Relaxed surfaces of KN12Ta2Ti4Sr4Na (P4/nmm)

Miller indices refer to the conventional cell with roughly a = 3.9 Å, c = 47.4 Å. A slab's termination, or an adsorbate's site, needn't be the most stable one. Unless it was free, the lattice is the bulk crystal's, which may come from another functional.

A (115) slab (8 K, 96 N, 8 Na, 32 Sr, 16 Ta and 32 Ti atoms), relaxed in r2SCAN with the first 82 atoms held:
192
Lattice="5.5101 0 0 2.755 49.3908 0 0 0 27.4088" pbc="T T F"
N 1.378 1.905 11.571
N 4.133 1.905 11.571
Ti 2.755 26.873 11.65
Sr 2.755 7.147 11.658
N 5.51 7.249 11.688
Ti 2.755 17.139 11.692
N 5.51 36.763 11.653
Sr 2.755 36.865 11.683
N 4.133 42.107 11.771
N 6.888 42.107 11.771
K 2.755 47.779 11.984
Ta 5.51 18.524 12.094
Ti 5.51 8.999 12.196
N 2.755 28.619 12.157
Sr 5.51 28.717 12.185
N 5.51 48.428 12.172
N 4.133 33.99 12.282
N 6.888 33.99 12.282
Sr 5.51 39.263 12.379
N 2.755 39.363 12.408
Ti 2.755 10.276 12.567
N 5.51 20.24 12.592
Ta 2.755 0.754 12.671
Na 2.755 20.721 12.732
N 4.133 25.877 12.795
N 6.888 25.877 12.795
Sr 2.755 31.116 12.882
N 5.51 31.218 12.912
Ti 2.755 41.11 12.915
Ti 5.51 2.134 13.071
N 2.755 12.026 13.075
Sr 5.51 12.128 13.105
N 1.378 17.367 13.192
N 4.133 17.367 13.192
Na 5.51 22.522 13.255
Ta 5.51 42.49 13.316
N 2.755 23.003 13.395
Ti 5.51 32.968 13.42
N 5.51 3.881 13.579
Sr 2.755 3.98 13.608
N 1.378 9.253 13.705
N 4.133 9.253 13.705
Sr 2.755 14.526 13.802
N 5.51 14.624 13.83
Ti 2.755 34.244 13.791
N 5.51 44.206 13.815
Ta 2.755 24.72 13.893
K 2.755 44.855 14.003
N 1.378 1.137 14.216
N 4.133 1.137 14.216
Sr 5.51 6.378 14.304
N 2.755 6.481 14.334
Ti 5.51 16.371 14.337
Ti 5.51 26.104 14.295
N 2.755 35.994 14.299
Sr 5.51 36.097 14.329
N 4.133 41.338 14.416
N 6.888 41.338 14.416
K 5.51 47.011 14.629
Ta 2.755 17.755 14.739
Ti 2.755 8.231 14.842
Sr 2.755 27.949 14.831
N 5.51 27.851 14.803
N 2.755 47.66 14.818
N 4.133 33.222 14.928
N 6.888 33.222 14.928
Sr 2.755 38.495 15.025
N 5.51 38.594 15.054
Ti 5.51 9.507 15.213
N 2.755 19.472 15.238
Ta 2.755 49.376 15.316
Na 5.51 19.953 15.378
N 4.133 25.108 15.44
N 6.888 25.108 15.44
Sr 5.51 30.347 15.528
N 2.755 30.45 15.557
Ti 5.51 40.341 15.561
Ti 2.755 1.366 15.717
N 5.51 11.257 15.721
Sr 2.755 11.36 15.751
N 1.378 16.599 15.838
N 4.133 16.599 15.838
Ti 5.51 3.598 7.961
Ta 5.51 43.775 8.104
N 5.51 5.392 8.284
N 5.51 45.546 8.419
Sr 2.755 5.332 8.468
Ti 2.755 35.654 8.716
K 2.755 46.306 8.695
N 1.344 2.853 8.958
N 4.166 2.853 8.958
Sr 5.51 7.754 9.024
N 2.755 37.464 9.026
N 2.755 7.933 9.164
Ti 5.51 27.565 9.2
Sr 5.51 37.517 9.196
N 4.157 42.947 9.151
N 6.863 42.947 9.151
K 5.51 48.572 9.275
N 5.51 29.364 9.517
N 2.755 49.25 9.457
Ti 2.755 9.646 9.604
Ta 2.755 19.158 9.62
Sr 2.755 29.401 9.704
N 4.106 34.876 9.685
N 6.914 34.876 9.685
Sr 2.755 39.983 9.701
N 5.51 40.05 9.879
Ta 5.51 1.561 10.035
Ti 5.51 11.099 10.024
N 2.755 20.866 10.158
N 4.174 26.792 10.197
N 6.846 26.792 10.197
Sr 5.51 31.862 10.206
Ti 5.51 41.824 10.287
Ti 2.755 2.913 10.415
N 2.755 31.924 10.378
N 5.51 12.793 10.542
Na 5.51 21.414 10.462
Sr 2.755 13.003 10.554
N 1.4 18.231 10.583
N 4.111 18.231 10.583
Ta 2.755 43.272 10.638
N 5.51 23.758 10.832
Ti 2.755 33.703 10.795
N 2.755 4.67 10.934
N 1.378 10.056 10.932
N 4.132 10.056 10.932
Na 2.755 23.191 10.881
Sr 5.51 4.702 11.047
Ti 5.51 35.016 11.145
N 2.755 44.997 11.129
Sr 5.51 15.358 11.169
N 2.755 15.355 11.28
Ta 5.51 25.508 11.275
K 5.51 45.567 11.326
Na 2.755 21.834 15.796
N 5.51 22.237 15.998
Ta 2.755 41.679 15.962
N 2.755 3.129 16.132
Ti 2.755 32.197 16.066
N 1.379 8.511 16.237
N 4.132 8.511 16.237
Sr 5.51 3.23 16.295
N 2.755 13.846 16.449
Ti 5.51 33.508 16.415
Sr 5.51 13.716 16.458
Ta 5.51 23.946 16.548
N 2.755 43.387 16.529
N 1.403 0.249 16.823
N 4.107 0.249 16.823
N 5.51 5.671 16.82
N 5.51 35.286 16.831
K 5.51 44.03 16.76
Ti 2.755 25.396 16.929
Sr 2.755 5.61 17.045
Ti 2.755 15.572 17.028
Sr 2.755 35.346 17.009
N 4.093 40.395 17.023
N 6.927 40.395 17.023
N 2.755 27.17 17.332
K 2.755 46.325 17.257
Ta 5.51 16.959 17.358
Ti 5.51 7.42 17.454
Sr 5.51 27.231 17.525
N 4.159 32.335 17.525
N 6.862 32.335 17.525
Sr 5.51 37.812 17.504
N 5.51 47.036 17.534
Na 2.755 19.315 17.729
N 2.755 37.83 17.7
N 5.51 18.711 17.792
Ti 2.755 8.822 17.857
Ta 5.51 48.803 17.866
N 1.4 24.268 18.039
N 4.11 24.268 18.039
Sr 2.755 29.7 18.017
Ti 2.755 39.625 18.021
Na 5.51 21.06 18.147
N 2.755 10.637 18.229
N 5.51 29.749 18.183
N 1.333 15.672 18.436
N 4.177 15.672 18.436
N 2.755 21.626 18.438
Ti 5.51 31.559 18.495
Sr 5.51 10.512 18.567
N 1.356 7.841 18.765
N 4.154 7.841 18.765
Sr 2.755 13.044 18.956
Ta 2.755 23.331 18.989
N 5.51 13.114 19.15
Ti 5.51 14.899 19.449

A (113) slab (8 K, 96 N, 8 Na, 32 Sr, 16 Ta and 32 Ti atoms), relaxed in r2SCAN with the first 72 atoms held:
192
Lattice="5.5101 0 0 2.755 48.1457 0 0 0 26.4338" pbc="T T F"
Na 2.755 23.105 11.32
Sr 5.51 39.175 11.324
N 2.755 39.277 11.342
Sr 5.51 7.647 11.423
N 2.755 7.752 11.442
N 5.51 23.598 11.406
Ta 5.51 25.359 11.713
Ti 2.755 41.069 11.654
Ti 2.755 9.547 11.754
N 1.378 17.974 11.824
N 4.133 17.974 11.824
N 4.133 33.923 11.807
N 6.888 33.923 11.807
N 1.378 2.428 11.912
N 4.133 2.428 11.912
Ta 5.51 42.485 11.901
Ti 5.51 10.857 11.983
Ti 2.755 26.78 11.961
N 5.51 44.246 12.208
N 5.51 12.652 12.295
Sr 2.755 12.757 12.314
N 2.755 28.571 12.273
Sr 5.51 28.672 12.29
K 2.755 44.911 12.324
Sr 5.51 15.217 12.742
Sr 2.755 31.132 12.719
N 5.51 31.237 12.737
K 5.51 47.123 12.709
N 2.755 15.318 12.76
N 2.755 47.789 12.825
Ta 5.51 1.404 13.132
Ti 2.755 17.109 13.072
Ti 5.51 33.032 13.05
N 4.133 41.461 13.121
N 6.888 41.461 13.121
N 1.378 9.966 13.226
N 4.133 9.966 13.226
N 4.133 25.915 13.208
N 6.888 25.915 13.208
Ta 5.51 18.53 13.32
Ti 2.755 34.342 13.278
Ti 2.755 2.82 13.379
N 5.51 20.291 13.626
N 2.755 36.137 13.591
Sr 5.51 36.242 13.61
N 2.755 4.612 13.691
Sr 5.51 4.714 13.709
Na 2.755 20.784 13.712
Na 5.51 22.632 14.034
Sr 2.755 38.702 14.038
Sr 2.755 7.174 14.137
N 2.755 23.125 14.12
N 5.51 38.804 14.056
N 5.51 7.279 14.156
Ta 2.755 24.886 14.427
Ti 5.51 40.596 14.368
Ti 5.51 9.074 14.469
N 1.378 17.501 14.539
N 4.133 17.501 14.539
N 4.133 33.451 14.521
N 6.888 33.451 14.521
N 1.378 1.955 14.626
N 4.133 1.955 14.626
Ta 2.755 42.012 14.615
Ti 2.755 10.384 14.697
Ti 5.51 26.307 14.675
N 2.755 43.773 14.922
N 2.755 12.179 15.01
Sr 5.51 12.284 15.028
N 5.51 28.098 14.987
Sr 2.755 28.199 15.005
K 5.51 44.438 15.038
N 4.026 10.736 8.029
Ti 2.722 3.733 8.134
Ta 5.568 19.337 8.093
N 3.846 27.06 8.063
Ti 2.756 35.184 8.082
N 2.697 5.539 8.25
N 2.76 37.013 8.199
Sr 5.463 5.57 8.44
N 5.648 21.089 8.444
Sr 5.511 36.981 8.362
Sr 2.757 39.468 8.618
Sr 2.708 8.057 8.653
Na 2.619 21.641 8.685
N 5.512 39.705 8.749
N 5.376 8.077 8.893
Na 5.334 23.367 8.938
N 2.974 23.968 8.852
Ti 5.511 41.453 8.955
Ti 5.308 9.887 9.098
N 1.397 18.489 9.143
Ta 2.835 25.755 9.114
N 4.114 34.55 9.135
N 6.904 34.562 9.137
N 1.394 3.065 9.217
N 4.075 3.116 9.224
N 4.192 18.583 9.163
Ta 2.756 42.966 9.237
Ti 5.264 27.358 9.257
Ti 2.891 11.384 9.369
Sr 2.693 29.212 9.537
N 2.757 44.725 9.465
K 5.512 45.538 9.549
Sr 5.528 13.291 9.633
N 2.846 13.185 9.727
N 5.386 29.104 9.716
K 2.757 47.768 9.877
N 2.759 0.174 10.036
Sr 2.775 15.697 10.003
Sr 5.469 31.617 10.014
N 2.731 31.703 10.117
N 5.522 15.747 10.168
N 1.36 10.455 10.325
N 6.827 26.404 10.336
N 4.141 41.986 10.298
N 6.88 41.988 10.299
Ta 2.749 1.935 10.422
Ti 5.528 17.546 10.382
Ti 2.743 33.498 10.365
Ti 5.502 3.321 10.643
N 4.124 10.449 10.607
Ta 2.772 19.013 10.604
N 4.109 26.325 10.557
Ti 5.506 34.83 10.59
N 5.506 36.64 10.892
N 5.51 5.108 11.004
Sr 2.748 5.189 11.039
N 2.754 20.771 10.972
Sr 2.754 36.674 10.988
Na 5.521 21.156 11.137
Sr 2.763 14.751 15.428
N 2.754 30.738 15.402
Sr 5.501 30.682 15.402
N 5.515 14.826 15.456
K 2.753 46.648 15.533
N 5.507 47.281 15.561
N 4.146 41.025 15.748
N 6.876 41.024 15.748
N 1.384 9.486 15.842
Ti 5.521 16.615 15.824
N 6.861 25.401 15.836
Ti 2.743 32.538 15.754
Ta 2.753 0.899 15.88
Ta 2.77 18.017 16.003
Ti 5.5 33.879 15.977
Ti 5.502 2.366 16.072
N 4.147 9.473 16.12
N 4.064 25.425 16.065
N 2.823 19.795 16.242
Na 5.37 20.352 16.201
N 5.514 35.668 16.214
N 5.49 4.171 16.286
Sr 2.756 35.789 16.348
Sr 2.731 4.22 16.441
Na 2.566 22.096 16.49
N 2.757 38.252 16.594
N 2.658 6.743 16.719
N 5.707 22.641 16.679
Sr 5.49 6.628 16.82
Sr 5.511 38.195 16.876
Ta 5.574 24.413 17.017
Ti 2.615 8.544 17.079
Ti 2.755 40.047 17.09
N 1.435 16.837 17.225
N 4.108 16.871 17.223
N 6.832 32.771 17.177
N 4.124 32.851 17.19
N 1.352 1.387 17.314
N 4.158 1.376 17.313
Ti 5.708 10.043 17.351
Ti 2.494 25.976 17.412
Ta 5.511 41.509 17.362
N 2.609 27.772 17.549
N 5.639 11.852 17.559
N 5.512 43.32 17.749
Sr 2.797 11.885 17.802
Sr 5.435 27.827 17.827
Sr 5.553 14.367 18.021
Sr 2.692 30.332 17.978
N 2.803 14.405 18.195
N 5.433 30.367 18.154
K 2.757 43.623 18.202
K 5.514 46.232 18.162
Ti 2.783 16.217 18.313
Ti 5.464 32.184 18.258
N 4.14 40.478 18.344
N 6.88 40.476 18.344
N 1.476 9.185 18.418
N 6.58 25.313 18.437
N 2.762 47.051 18.371
Ta 5.512 0.693 18.467
